Relaxed surfaces of KW7N12 (P-31m)

Miller indices refer to the conventional cell with roughly a = 5.0 Å, c = 11.9 Å. A slab's termination, or an adsorbate's site, needn't be the most stable one. Unless it was free, the lattice is the bulk crystal's, which may come from another functional.

A (0001) slab (2 K, 24 N and 14 W atoms), relaxed in r2SCAN+rVV10:
40
Lattice="5.0298 0 0 0 8.7118 0 0 0 27.3765" pbc="T T F"
K 0.023 0 8.009
N 3.403 0 10.017
N 0.823 1.401 10.029
N 3.329 2.928 10.035
N 0.884 4.356 10.047
N 3.329 5.783 10.035
N 0.823 7.311 10.029
W 1.647 2.851 11.15
W 4.236 4.356 11.122
W 1.647 5.861 11.15
W 1.746 0 11.182
W 4.163 1.499 11.16
W 4.163 7.213 11.16
N 3.427 0 12.459
N 0.801 1.393 12.46
N 3.316 2.974 12.452
N 0.912 4.356 12.453
N 3.316 5.738 12.452
N 0.801 7.319 12.46
W 0.012 0 13.698
W 2.503 4.356 13.679
N 1.603 0 14.924
N 4.228 1.382 14.925
N 1.714 2.963 14.916
N 4.117 4.356 14.918
N 1.714 5.748 14.916
N 4.228 7.33 14.925
W 0.868 1.505 16.227
W 3.381 2.857 16.216
W 0.769 4.356 16.195
W 3.381 5.855 16.216
W 0.868 7.206 16.227
W 3.309 0 16.255
N 1.631 0 17.329
N 4.216 1.427 17.341
N 1.692 2.955 17.347
N 1.692 5.757 17.347
N 4.216 7.284 17.341
N 4.142 4.356 17.36
K 2.492 4.356 19.368

A (0001) slab (1 K, 12 N and 7 W atoms), relaxed in r2SCAN+rVV10 with the first 7 atoms held:
20
Lattice="5.0298 0 0 -2.5149 4.3559 0 0 0 25.1239" pbc="T T F"
W 1.735 0 11.155
W -0.868 1.503 11.155
W 1.647 2.853 11.155
N 3.428 0 12.457
N 0.801 1.388 12.457
N -1.714 2.968 12.457
W 0 0 13.688
K 0 0 8.058
N 3.393 0 10.006
N 0.819 1.418 10.006
N -1.696 2.938 10.006
N 1.6 0 14.924
N -0.8 1.386 14.924
N 1.715 2.97 14.924
W 3.308 0 16.243
W 0.861 1.491 16.243
W -1.654 2.865 16.243
N 1.639 0 17.329
N -0.819 1.419 17.329
N 1.695 2.937 17.329
